Relaxed structures: Pmc21 AlGaN2(100) [wurtzite (11-20)] on Cm InGa3N4(010) [wurtzite (11-20)]

2 cells of AlGaN2(100) on 1 of InGa3N4(010), with [010] along [001]; the film is strained by +4.9% and +4.3% in the plane and −2.1% along its normal. The learned potential PET-MAD placed the film on the substrate, for up to three pairs of terminations. DFT then relaxed up to 6 Å on each side of the interface, with the rest of the substrate held and the rest of the film rigid, and the same atoms of each slab alone.

The interface (24 Al, 66 Ga, 14 In and 104 N atoms), relaxed in r2SCAN+rVV10:
208
Lattice="5.6767 0 0 0.0513 10.6655 0 0 0 53.76" pbc="T T F"
N 0.993 0.773 7.02
N 2.895 3.227 7.232
In 2.765 5.261 7.172
N 0.87 6.091 7.178
N 2.797 8.745 7.361
Ga 2.637 10.587 7.443
Ga 1.182 2.551 7.474
Ga 1.158 7.874 7.525
In 5.63 0.019 8.694
N 3.924 6.105 8.723
N 3.65 0.702 8.837
Ga 3.817 2.658 8.811
N 0.016 3.348 8.823
Ga 5.699 5.362 8.761
Ga 3.828 8.039 8.832
N 5.69 8.57 8.889
N 1.018 0.766 10.404
In 2.882 5.346 10.421
N 0.857 5.998 10.444
Ga 2.792 0.013 10.477
Ga 0.97 2.702 10.49
N 2.871 3.216 10.467
Ga 0.977 7.957 10.5
N 2.851 8.668 10.484
In 0.002 0 12.083
N 3.672 0.67 12.083
Ga 3.78 2.625 12.083
N 5.662 3.346 12.083
Ga 5.674 5.354 12.083
N 3.914 6.117 12.083
Ga 3.816 8.043 12.083
N 0.043 8.541 12.083
Ga 2.81 0.021 13.715
N 1.05 0.784 13.715
Ga 0.952 2.711 13.715
N 2.856 3.208 13.715
In 2.866 5.333 13.715
N 0.859 6.002 13.715
Ga 0.968 7.957 13.715
N 2.85 8.679 13.715
In 0.002 0 15.346
N 3.672 0.67 15.346
Ga 3.78 2.625 15.346
N 5.662 3.346 15.346
Ga 5.674 5.354 15.346
N 3.914 6.117 15.346
Ga 3.816 8.043 15.346
N 0.043 8.541 15.346
Ga 2.81 0.021 16.978
N 1.05 0.784 16.978
Ga 0.952 2.711 16.978
N 2.856 3.208 16.978
In 2.866 5.333 16.978
N 0.859 6.002 16.978
Ga 0.968 7.957 16.978
N 2.85 8.679 16.978
In 0.002 0 18.61
N 3.672 0.67 18.61
Ga 3.78 2.625 18.61
N 5.662 3.346 18.61
Ga 5.674 5.354 18.61
N 3.914 6.117 18.61
Ga 3.816 8.043 18.61
N 0.043 8.541 18.61
Ga 2.81 0.021 20.241
N 1.05 0.784 20.241
Ga 0.952 2.711 20.241
N 2.856 3.208 20.241
In 2.866 5.333 20.241
N 0.859 6.002 20.241
Ga 0.968 7.957 20.241
N 2.85 8.679 20.241
In 0.002 0 21.873
N 3.672 0.67 21.873
Ga 3.78 2.625 21.873
N 5.662 3.346 21.873
Ga 5.674 5.354 21.873
N 3.914 6.117 21.873
Ga 3.816 8.043 21.873
N 0.043 8.541 21.873
Ga 2.81 0.021 23.505
N 1.05 0.784 23.505
Ga 0.952 2.711 23.505
N 2.856 3.208 23.505
In 2.866 5.333 23.505
N 0.859 6.002 23.505
Ga 0.968 7.957 23.505
N 2.85 8.679 23.505
In 0.003 0.006 25.14
N 3.672 0.673 25.132
Ga 3.783 2.629 25.12
N 5.662 3.347 25.124
Ga 5.67 5.353 25.13
Ga 3.819 8.043 25.121
N 0.041 8.547 25.12
N 3.906 6.114 25.158
Ga 0.959 2.719 26.742
N 2.857 3.229 26.724
Ga 0.967 7.967 26.738
N 2.858 8.674 26.742
Ga 2.815 0.032 26.763
N 1.048 0.786 26.78
In 2.868 5.355 26.814
N 0.847 6.011 26.753
In 5.673 0.025 28.427
N 3.658 0.715 28.397
Ga 3.785 2.69 28.352
N 5.692 3.347 28.38
Ga 5.697 5.372 28.398
Ga 3.821 8.03 28.364
N 0.05 8.541 28.371
N 3.873 6.066 28.544
Al 0.995 2.749 29.932
N 2.808 3.442 29.903
N 1.075 6.066 29.928
Al 1.018 8.009 29.915
N 2.814 8.768 29.905
Al 2.824 0.063 29.96
Al 2.877 5.385 29.978
N 1.089 0.829 30.071
N 0.072 8.692 31.45
Ga 0.027 0.067 31.52
N 3.812 0.695 31.479
Ga 3.819 2.729 31.453
N 0.039 3.377 31.469
Ga 0.039 5.395 31.475
N 3.823 6.035 31.504
Ga 3.839 8.061 31.453
Al 2.848 0.07 33.014
N 1.04 0.774 33.045
Al 0.988 2.734 33.006
N 2.803 3.437 32.997
Al 2.869 5.399 33.022
N 1.061 6.107 33.009
Al 1.014 8.066 33
N 2.829 8.775 32.997
Ga 3.817 2.731 34.539
N 0.041 3.374 34.544
Ga 0.04 5.404 34.546
Ga 3.841 8.063 34.538
N 0.067 8.702 34.54
Ga 0.015 0.066 34.559
N 3.796 0.701 34.551
N 3.819 6.034 34.554
Al 2.839 0.064 36.082
N 1.034 0.781 36.083
Al 0.986 2.74 36.081
N 2.805 3.434 36.081
Al 2.865 5.397 36.082
N 1.06 6.114 36.083
Al 1.011 8.073 36.081
N 2.831 8.767 36.081
Ga 0.011 0.077 37.62
N 3.784 0.697 37.619
Ga 3.811 2.732 37.618
N 0.038 3.378 37.619
Ga 0.037 5.41 37.62
N 3.809 6.029 37.619
Ga 3.837 8.065 37.618
N 0.064 8.711 37.619
Al 2.839 0.064 39.157
N 1.034 0.781 39.158
Al 0.986 2.74 39.156
N 2.805 3.434 39.156
Al 2.865 5.397 39.157
N 1.06 6.114 39.158
Al 1.011 8.073 39.156
N 2.831 8.767 39.156
Ga 0.011 0.077 40.695
N 3.784 0.697 40.694
Ga 3.811 2.732 40.694
N 0.038 3.378 40.694
Ga 0.037 5.41 40.695
N 3.809 6.029 40.694
Ga 3.837 8.065 40.694
N 0.064 8.711 40.694
Al 2.835 0.066 42.228
N 1.028 0.778 42.233
Al 0.985 2.736 42.226
N 2.795 3.441 42.23
Al 2.86 5.399 42.228
N 1.054 6.111 42.233
Al 1.011 8.069 42.226
N 2.821 8.774 42.23
Ga 0.003 0.072 43.741
Ga 3.815 2.738 43.741
Ga 0.029 5.405 43.741
Ga 3.841 8.071 43.741
N 3.771 0.701 43.763
N 0.051 3.369 43.763
N 3.797 6.034 43.763
N 0.077 8.702 43.763
N 1.028 0.789 45.338
N 2.793 3.456 45.337
N 1.053 6.122 45.338
N 2.818 8.789 45.337
Al 2.814 0.081 45.352
Al 1.005 2.746 45.351
Al 2.84 5.414 45.352
Al 1.031 8.079 45.351
Ga 4.014 2.615 46.59
Ga 5.506 5.28 46.591
Ga 4.04 7.947 46.59
Ga 5.531 10.613 46.591
N 3.829 0.786 46.752
N 5.668 3.449 46.752
N 3.854 6.118 46.752
N 5.694 8.781 46.752

The strained slab of Pmc21 AlGaN2(100) [wurtzite (11-20)] alone (24 Al, 24 Ga and 48 N atoms), relaxed in r2SCAN+rVV10:
96
Lattice="5.6767 0 0 0.0513 10.6655 0 0 0 30.24" pbc="T T F"
N 1.076 0.845 6.736
N 2.762 3.508 6.736
N 1.102 6.178 6.736
N 2.787 8.84 6.736
Al 1.197 2.627 6.922
Al 2.663 5.291 6.922
Al 1.222 7.96 6.922
Al 2.688 10.624 6.922
Ga 0.004 0.083 8.147
Ga 3.832 2.748 8.147
Ga 0.03 5.416 8.147
Ga 3.857 8.081 8.147
N 3.803 0.714 8.191
N 0.035 3.383 8.192
N 3.829 6.047 8.191
N 0.061 8.716 8.192
Al 2.844 0.073 9.772
N 1.028 0.775 9.752
Al 0.991 2.74 9.771
N 2.811 3.441 9.752
Al 2.87 5.406 9.772
N 1.053 6.108 9.752
Al 1.016 8.073 9.771
N 2.837 8.773 9.752
Ga 0.019 0.076 11.284
N 3.798 0.708 11.291
Ga 3.816 2.737 11.282
N 0.04 3.378 11.289
Ga 0.045 5.408 11.284
N 3.824 6.04 11.291
Ga 3.842 8.07 11.282
N 0.066 8.711 11.289
Al 2.841 0.069 12.825
N 1.036 0.786 12.826
Al 0.988 2.744 12.824
N 2.807 3.438 12.824
Al 2.867 5.401 12.825
N 1.062 6.118 12.826
Al 1.013 8.077 12.824
N 2.833 8.771 12.824
Ga 0.013 0.082 14.363
N 3.786 0.701 14.362
Ga 3.813 2.737 14.362
N 0.041 3.383 14.362
Ga 0.039 5.414 14.363
N 3.812 6.034 14.362
Ga 3.839 8.07 14.362
N 0.066 8.716 14.362
Al 2.841 0.069 15.9
N 1.036 0.786 15.901
Al 0.988 2.744 15.899
N 2.807 3.438 15.899
Al 2.867 5.401 15.9
N 1.062 6.118 15.901
Al 1.013 8.077 15.899
N 2.833 8.771 15.899
Ga 0.013 0.082 17.438
N 3.786 0.701 17.437
Ga 3.813 2.737 17.437
N 0.041 3.383 17.437
Ga 0.039 5.414 17.438
N 3.812 6.034 17.437
Ga 3.839 8.07 17.437
N 0.066 8.716 17.437
Al 2.837 0.071 18.971
N 1.03 0.782 18.976
Al 0.987 2.741 18.97
N 2.797 3.446 18.974
Al 2.862 5.404 18.971
N 1.056 6.115 18.976
Al 1.013 8.074 18.97
N 2.823 8.778 18.974
Ga 0.005 0.077 20.484
N 3.773 0.706 20.506
Ga 3.817 2.743 20.484
N 0.054 3.373 20.506
Ga 0.031 5.41 20.484
N 3.799 6.038 20.506
Ga 3.843 8.075 20.484
N 0.079 8.706 20.506
Al 2.817 0.086 22.095
N 1.03 0.793 22.081
Al 1.008 2.751 22.094
N 2.795 3.46 22.08
Al 2.842 5.418 22.095
N 1.055 6.126 22.081
Al 1.033 8.083 22.094
N 2.821 8.793 22.08
Ga 4.016 2.619 23.334
Ga 5.508 5.285 23.334
Ga 4.042 7.952 23.334
Ga 5.534 10.617 23.334
N 3.831 0.79 23.495
N 5.671 3.453 23.495
N 3.856 6.123 23.495
N 5.696 8.786 23.495

The interface (24 Al, 66 Ga, 14 In and 104 N atoms), relaxed in r2SCAN+rVV10:
208
Lattice="5.6767 0 0 0.0513 10.6655 0 0 0 53.76" pbc="T T F"
N 0.993 0.773 6.992
In 2.765 5.261 7.144
N 0.87 6.091 7.149
N 2.895 3.227 7.204
N 2.797 8.745 7.333
Ga 1.182 2.551 7.446
Ga 2.637 10.587 7.415
Ga 1.158 7.874 7.497
In 5.63 0.019 8.666
Ga 5.699 5.362 8.733
N 3.924 6.105 8.695
N 3.65 0.702 8.809
Ga 3.817 2.658 8.783
N 0.016 3.348 8.795
Ga 3.828 8.039 8.804
N 5.69 8.57 8.861
Ga 2.792 0.013 10.449
N 1.018 0.766 10.376
N 2.871 3.216 10.439
In 2.882 5.346 10.393
N 0.857 5.998 10.416
Ga 0.97 2.702 10.462
Ga 0.977 7.957 10.472
N 2.851 8.668 10.456
In 0.002 0 12.055
N 3.672 0.67 12.055
Ga 3.78 2.625 12.055
N 5.662 3.346 12.055
Ga 5.674 5.354 12.055
N 3.914 6.117 12.055
Ga 3.816 8.043 12.055
N 0.043 8.541 12.055
Ga 2.81 0.021 13.686
N 1.05 0.784 13.686
Ga 0.952 2.711 13.686
N 2.856 3.208 13.686
In 2.866 5.333 13.686
N 0.859 6.002 13.686
Ga 0.968 7.957 13.686
N 2.85 8.679 13.686
In 0.002 0 15.318
N 3.672 0.67 15.318
Ga 3.78 2.625 15.318
N 5.662 3.346 15.318
Ga 5.674 5.354 15.318
N 3.914 6.117 15.318
Ga 3.816 8.043 15.318
N 0.043 8.541 15.318
Ga 2.81 0.021 16.95
N 1.05 0.784 16.95
Ga 0.952 2.711 16.95
N 2.856 3.208 16.95
In 2.866 5.333 16.95
N 0.859 6.002 16.95
Ga 0.968 7.957 16.95
N 2.85 8.679 16.95
In 0.002 0 18.582
N 3.672 0.67 18.582
Ga 3.78 2.625 18.582
N 5.662 3.346 18.582
Ga 5.674 5.354 18.582
N 3.914 6.117 18.582
Ga 3.816 8.043 18.582
N 0.043 8.541 18.582
Ga 2.81 0.021 20.213
N 1.05 0.784 20.213
Ga 0.952 2.711 20.213
N 2.856 3.208 20.213
In 2.866 5.333 20.213
N 0.859 6.002 20.213
Ga 0.968 7.957 20.213
N 2.85 8.679 20.213
In 0.002 0 21.845
N 3.672 0.67 21.845
Ga 3.78 2.625 21.845
N 5.662 3.346 21.845
Ga 5.674 5.354 21.845
N 3.914 6.117 21.845
Ga 3.816 8.043 21.845
N 0.043 8.541 21.845
Ga 2.81 0.021 23.477
N 1.05 0.784 23.477
Ga 0.952 2.711 23.477
N 2.856 3.208 23.477
In 2.866 5.333 23.477
N 0.859 6.002 23.477
Ga 0.968 7.957 23.477
N 2.85 8.679 23.477
In 0.004 0.007 25.116
N 3.672 0.673 25.102
Ga 3.783 2.629 25.094
N 5.661 3.347 25.093
Ga 5.67 5.354 25.104
N 3.907 6.116 25.127
Ga 3.819 8.043 25.095
N 0.041 8.548 25.089
Ga 2.813 0.028 26.729
Ga 0.961 2.716 26.707
N 2.855 3.229 26.703
N 0.848 6.012 26.732
Ga 0.97 7.966 26.704
N 2.856 8.674 26.722
N 1.05 0.786 26.759
In 2.865 5.352 26.778
N 3.669 0.721 28.339
Ga 3.785 2.685 28.328
N 5.679 3.355 28.319
Ga 3.822 8.028 28.341
N 5.716 8.552 28.312
In 0.001 0.025 28.407
Ga 5.695 5.365 28.373
N 3.881 6.073 28.485
Ga 0.985 2.747 29.931
N 2.872 3.38 29.938
Ga 1.008 8.005 29.918
N 2.88 8.71 29.941
Ga 2.837 0.057 29.964
Ga 2.885 5.379 29.982
N 1.008 6.008 29.963
N 1.027 0.773 30.111
N 5.667 8.771 31.445
Al 0.014 0.07 31.527
N 3.892 0.773 31.476
Al 3.831 2.73 31.461
N 5.635 3.45 31.463
Al 0.027 5.396 31.482
N 3.904 6.111 31.498
Al 3.853 8.065 31.462
Ga 2.855 0.073 33.014
Ga 0.976 2.733 33.005
N 2.88 3.369 33.002
Ga 2.88 5.402 33.02
N 0.983 6.038 33.014
Ga 1.004 8.067 32.998
N 2.907 8.707 33.004
N 0.961 0.704 33.053
Al 3.826 2.739 34.544
N 5.64 3.444 34.545
Al 0.029 5.403 34.548
Al 3.851 8.072 34.544
N 5.666 8.772 34.542
Al 0.002 0.066 34.562
N 3.873 0.778 34.551
N 3.896 6.112 34.554
Ga 2.855 0.078 36.086
N 0.951 0.698 36.085
Ga 0.978 2.733 36.084
N 2.882 3.379 36.085
Ga 2.88 5.411 36.086
N 0.976 6.03 36.085
Ga 1.004 8.066 36.084
N 2.908 8.712 36.085
Al 0.006 0.065 37.623
N 3.878 0.782 37.624
Al 3.829 2.741 37.622
N 5.649 3.435 37.622
Al 0.032 5.398 37.623
N 3.903 6.115 37.624
Al 3.855 8.073 37.622
N 5.675 8.768 37.622
Ga 2.855 0.078 39.161
N 0.951 0.698 39.16
Ga 0.978 2.733 39.16
N 2.882 3.379 39.16
Ga 2.88 5.411 39.161
N 0.976 6.03 39.16
Ga 1.004 8.066 39.16
N 2.908 8.712 39.16
Al 0.006 0.065 40.698
N 3.878 0.782 40.699
Al 3.829 2.741 40.697
N 5.649 3.435 40.697
Al 0.032 5.398 40.698
N 3.903 6.115 40.699
Al 3.855 8.073 40.697
N 5.675 8.768 40.697
Ga 2.859 0.074 42.234
N 0.961 0.704 42.232
Ga 0.982 2.736 42.235
N 2.884 3.376 42.234
Ga 2.885 5.407 42.234
N 0.986 6.037 42.232
Ga 1.008 8.069 42.235
N 2.91 8.709 42.234
Al 0.008 0.068 43.745
Al 3.834 2.734 43.744
Al 0.034 5.4 43.745
Al 3.86 8.067 43.744
N 3.868 0.77 43.771
N 5.654 3.436 43.77
N 3.894 6.103 43.771
N 5.68 8.769 43.77
N 0.968 0.714 45.33
N 2.876 3.383 45.327
N 0.994 6.047 45.33
N 2.901 8.716 45.327
Ga 2.843 0.082 45.373
Ga 0.999 2.747 45.373
Ga 2.869 5.415 45.373
Ga 1.024 8.08 45.373
Al 4.038 2.626 46.588
Al 5.503 5.29 46.59
Al 4.064 7.959 46.588
Al 5.528 10.623 46.59
N 3.918 0.845 46.779
N 5.601 3.509 46.778
N 3.944 6.178 46.779
N 5.627 8.841 46.778

The strained slab of Pmc21 AlGaN2(100) [wurtzite (11-20)] alone (24 Al, 24 Ga and 48 N atoms), relaxed in r2SCAN+rVV10:
96
Lattice="5.6767 0 0 0.0513 10.6655 0 0 0 30.24" pbc="T T F"
N 1.004 0.799 6.741
N 2.833 3.462 6.74
N 1.03 6.132 6.741
N 2.858 8.794 6.74
Ga 1.179 2.629 6.895
Ga 2.679 5.294 6.895
Ga 1.204 7.962 6.895
Ga 2.705 10.627 6.895
Al 5.665 0.095 8.136
Al 3.844 2.76 8.137
Al 5.691 5.428 8.136
Al 3.87 8.093 8.137
N 3.876 0.803 8.158
N 5.636 3.471 8.158
N 3.902 6.136 8.158
N 5.662 8.804 8.158
Ga 2.849 0.08 9.745
N 0.944 0.711 9.736
Ga 0.984 2.745 9.744
N 2.892 3.378 9.735
Ga 2.875 5.412 9.745
N 0.969 6.043 9.736
Ga 1.009 8.078 9.744
N 2.918 8.711 9.735
Al 0.005 0.078 11.261
N 3.873 0.788 11.265
Al 3.827 2.749 11.262
N 5.641 3.451 11.265
Al 0.03 5.411 11.261
N 3.899 6.121 11.265
Al 3.853 8.082 11.262
N 5.666 8.784 11.265
Ga 2.856 0.086 12.803
N 0.952 0.705 12.803
Ga 0.98 2.741 12.802
N 2.884 3.387 12.802
Ga 2.882 5.418 12.803
N 0.978 6.038 12.803
Ga 1.006 8.074 12.802
N 2.909 8.72 12.802
Al 0.008 0.072 14.34
N 3.879 0.79 14.341
Al 3.831 2.748 14.34
N 5.65 3.442 14.339
Al 0.033 5.405 14.34
N 3.905 6.122 14.341
Al 3.856 8.081 14.34
N 5.676 8.775 14.339
Ga 2.856 0.086 15.879
N 0.952 0.705 15.878
Ga 0.98 2.741 15.877
N 2.884 3.387 15.877
Ga 2.882 5.418 15.879
N 0.978 6.038 15.878
Ga 1.006 8.074 15.877
N 2.909 8.72 15.877
Al 0.008 0.072 17.415
N 3.879 0.79 17.416
Al 3.831 2.748 17.415
N 5.65 3.442 17.414
Al 0.033 5.405 17.415
N 3.905 6.122 17.416
Al 3.856 8.081 17.415
N 5.676 8.775 17.414
N 0.962 0.712 18.949
N 0.988 6.045 18.949
Ga 2.861 0.082 18.952
Ga 0.984 2.744 18.952
N 2.886 3.383 18.951
Ga 2.887 5.415 18.952
Ga 1.01 8.076 18.952
N 2.911 8.716 18.951
Al 0.01 0.075 20.462
N 3.87 0.778 20.488
Al 3.836 2.742 20.462
N 5.655 3.444 20.488
Al 0.035 5.408 20.462
N 3.896 6.111 20.488
Al 3.862 8.075 20.462
N 5.681 8.776 20.488
N 0.97 0.722 22.047
N 2.877 3.391 22.045
N 0.995 6.054 22.047
N 2.903 8.723 22.045
Ga 2.845 0.09 22.09
Ga 1 2.755 22.09
Ga 2.87 5.422 22.09
Ga 1.026 8.088 22.09
Al 4.04 2.633 23.305
Al 5.504 5.298 23.307
Al 4.066 7.966 23.305
Al 5.53 10.631 23.307
N 3.92 0.853 23.497
N 5.603 3.516 23.495
N 3.945 6.185 23.497
N 5.628 8.849 23.495
